Relaxed structures: I4/mmm In(001) on P42/mmc PtS(101)

9 cells of In(001) on 4 of PtS(101), with [010] along [1-2-1]; the film is strained by +0.4% and −0.9% in the plane and +1.0% along its normal. The learned potential PET-MAD placed the film on the substrate, for up to three pairs of terminations. DFT then relaxed up to 6 Å on each side of the interface, with the rest of the substrate held and the rest of the film rigid, and the same atoms of each slab alone.

The interface (In45Pt64S64), relaxed in r2SCAN+rVV10:
173
Lattice="6.9529 7.0396 0 -6.9529 7.0396 0 0 0 48" pbc="T T F"
S 0 3.448 6.906
S -3.477 10.487 6.906
S -0.001 10.487 6.906
S 3.476 10.487 6.906
Pt -1.739 2.14 7.698
Pt 1.737 2.14 7.698
Pt -3.474 5.553 7.714
Pt 0.003 5.553 7.714
Pt 3.479 5.553 7.714
Pt -1.739 9.18 7.698
Pt 1.737 9.18 7.698
Pt 0.002 12.593 7.714
S 0.001 0.762 8.362
S -3.476 7.801 8.362
S 0.001 7.801 8.362
S 3.477 7.801 8.362
S -3.475 5.122 9.917
S 0.002 5.122 9.917
S 3.478 5.122 9.917
S 0.002 12.162 9.917
Pt 0 0.27 10.636
Pt -1.736 3.781 10.632
Pt 1.74 3.781 10.632
Pt -3.476 7.31 10.636
Pt 0 7.31 10.636
Pt 3.477 7.31 10.636
Pt -1.736 10.821 10.632
Pt 1.74 10.821 10.632
S 0.002 2.452 11.393
S -3.475 9.491 11.393
S 0.002 9.491 11.393
S 3.478 9.491 11.393
S -3.476 6.826 12.899
S 0 6.826 12.899
S 3.476 6.826 12.899
S 0 13.865 12.899
Pt 0 1.975 13.654
Pt -5.215 5.495 13.654
Pt -1.738 5.495 13.654
Pt 1.738 5.495 13.654
Pt 5.215 5.495 13.654
Pt -3.476 9.015 13.654
Pt 0 9.015 13.654
Pt 3.476 9.015 13.654
S -3.476 4.164 14.41
S 0 4.164 14.41
S 3.476 4.164 14.41
S 0 11.204 14.41
S 0 1.503 15.922
S -3.476 8.543 15.922
S 0 8.543 15.922
S 3.476 8.543 15.922
Pt -3.476 3.692 16.677
Pt 0 3.692 16.677
Pt 3.476 3.692 16.677
Pt -5.215 7.212 16.677
Pt -1.738 7.212 16.677
Pt 1.738 7.212 16.677
Pt 5.215 7.212 16.677
Pt 0 10.732 16.677
S -3.476 5.881 17.433
S 0 5.881 17.433
S 3.476 5.881 17.433
S 0 12.921 17.433
S 0 3.22 18.945
S -3.476 10.259 18.945
S 0 10.259 18.945
S 3.476 10.259 18.945
Pt -1.738 1.889 19.7
Pt 1.738 1.889 19.7
Pt -3.476 5.409 19.7
Pt 0 5.409 19.7
Pt 3.476 5.409 19.7
Pt -1.738 8.929 19.7
Pt 1.738 8.929 19.7
Pt 0 12.449 19.7
S 0 0.558 20.456
S -3.476 7.598 20.456
S 0 7.598 20.456
S 3.476 7.598 20.456
S -3.476 4.937 21.968
S 0 4.937 21.968
S 3.476 4.937 21.968
S 0 11.976 21.968
Pt 0 0.086 22.723
Pt -1.738 3.606 22.723
Pt 1.738 3.606 22.723
Pt -3.476 7.126 22.723
Pt 0 7.126 22.723
Pt 3.476 7.126 22.723
Pt -1.738 10.646 22.723
Pt 1.738 10.646 22.723
S 0 2.275 23.479
S -3.476 9.315 23.479
S 0 9.315 23.479
S 3.476 9.315 23.479
S -3.475 6.635 24.976
S 0 6.635 24.978
S 3.474 6.637 24.98
S 0 13.677 24.977
Pt -0.014 1.784 25.748
Pt -5.213 5.298 25.709
Pt -1.738 5.301 25.727
Pt 1.736 5.298 25.716
Pt 5.215 5.293 25.698
Pt -3.482 8.824 25.729
Pt 0.011 8.823 25.733
Pt 3.483 8.822 25.754
S -3.477 3.974 26.494
S -0.003 3.974 26.501
S 3.476 3.976 26.482
S 0.003 11.016 26.479
S -0.014 1.238 27.997
S -3.48 8.255 27.951
S 0.022 8.259 27.964
S 3.467 8.283 28.015
Pt -1.731 6.882 28.639
Pt -5.225 6.891 28.665
Pt 1.746 6.859 28.67
Pt 5.209 6.894 28.735
Pt 0.041 3.396 28.886
Pt -3.427 10.392 28.856
Pt -0.043 10.412 28.855
Pt 3.409 10.456 28.893
S 3.481 5.542 29.57
S -3.475 5.621 29.554
S -0.012 5.595 29.573
S 0.006 12.607 29.566
In -1.718 9.183 30.621
In 1.749 2.449 30.731
In -1.758 2.899 30.8
In 1.694 9.841 30.863
In 1.072 7.1 31.616
In 5.173 7.098 31.683
In -3.87 7.082 31.815
In 0.73 12.335 32.341
In 2.902 4.791 32.357
In -1.365 7.737 33.435
In 0.688 1.254 33.696
In -1.813 2.919 33.754
In 0.326 5.192 34.115
In 0.996 9.742 34.086
In -3.62 5.184 34.239
In 3.208 7.489 34.209
In -1.542 12.043 34.255
In -3.549 9.528 34.373
In 1.042 2.246 36.709
In -1.276 4.592 36.709
In 3.359 4.592 36.709
In -3.594 6.939 36.709
In 1.042 6.939 36.709
In 5.677 6.939 36.709
In -1.276 9.285 36.709
In 3.359 9.285 36.709
In 1.041 11.632 36.709
In -1.276 2.24 39.059
In -3.594 4.586 39.059
In 1.041 4.586 39.059
In -5.912 6.933 39.059
In -1.276 6.933 39.059
In 3.359 6.933 39.059
In -3.594 9.28 39.059
In 1.041 9.28 39.059
In -1.276 11.626 39.059
In 1.041 2.244 41.429
In -1.276 4.591 41.429
In 3.359 4.591 41.429
In -3.594 6.937 41.429
In 1.042 6.937 41.429
In 5.677 6.937 41.429
In -1.276 9.284 41.429
In 3.359 9.284 41.429
In 1.042 11.63 41.429

The strained slab of I4/mmm In(001) alone (In45), relaxed in r2SCAN+rVV10:
45
Lattice="6.9529 7.0396 0 -6.9529 7.0396 0 0 0 23.04" pbc="T T F"
In 0.902 2.518 6.57
In -1.416 4.864 6.57
In 3.219 4.864 6.57
In -3.734 7.211 6.57
In 0.902 7.211 6.57
In 5.537 7.211 6.57
In -1.416 9.557 6.57
In 3.219 9.557 6.57
In 0.902 11.904 6.57
In -1.416 2.517 9.082
In -3.733 4.863 9.082
In 0.902 4.863 9.082
In -6.051 7.21 9.082
In -1.416 7.21 9.082
In 3.22 7.21 9.082
In -3.733 9.556 9.082
In 0.902 9.556 9.082
In -1.416 11.903 9.082
In 0.903 2.517 11.52
In -1.415 4.863 11.52
In 3.22 4.863 11.52
In -3.733 7.21 11.52
In 0.903 7.21 11.52
In 5.538 7.21 11.52
In -1.415 9.556 11.52
In 3.22 9.556 11.52
In 0.903 11.903 11.52
In -1.415 2.511 13.871
In -3.733 4.857 13.871
In 0.902 4.857 13.871
In -6.051 7.204 13.871
In -1.415 7.204 13.871
In 3.22 7.204 13.871
In -3.733 9.55 13.871
In 0.902 9.55 13.871
In -1.415 11.897 13.871
In 0.903 2.515 16.241
In -1.415 4.862 16.241
In 3.22 4.862 16.241
In -3.733 7.208 16.241
In 0.903 7.208 16.241
In 5.538 7.208 16.241
In -1.415 9.555 16.241
In 3.22 9.555 16.241
In 0.903 11.901 16.241
